Relaxed point defects in ZrV2Ga4 (I4/mmm)

Each is one defect in a periodic cell, named by the atoms that it adds and removes. Nearby atoms may have rearranged, and its site needn't be the most stable one. Unless it was free, the lattice is the bulk crystal's, which may come from another functional.

One interstitial H atom (Ga8HV4Zr2), relaxed in r2SCAN with the lattice free:
15
Lattice="0 0 -5.215 -6.4573 0 0 0 6.5299 0" pbc="T T T"
V -3.189 0.063 -3.899
V -6.41 3.328 -3.911
Ga -5.138 1.349 -2.61
Ga -1.215 1.346 -2.61
Zr -3.174 3.328 -2.61
Ga -5.138 5.307 -2.61
Ga -1.215 5.31 -2.61
V -3.189 0.063 -1.322
V -6.41 3.328 -1.309
Zr -6.385 0.063 -0.003
H -1.957 0.063 -0.003
Ga -4.453 2.047 -0.003
Ga -1.915 2.099 -0.003
Ga -4.453 4.609 -0.003
Ga -1.915 4.557 -0.003
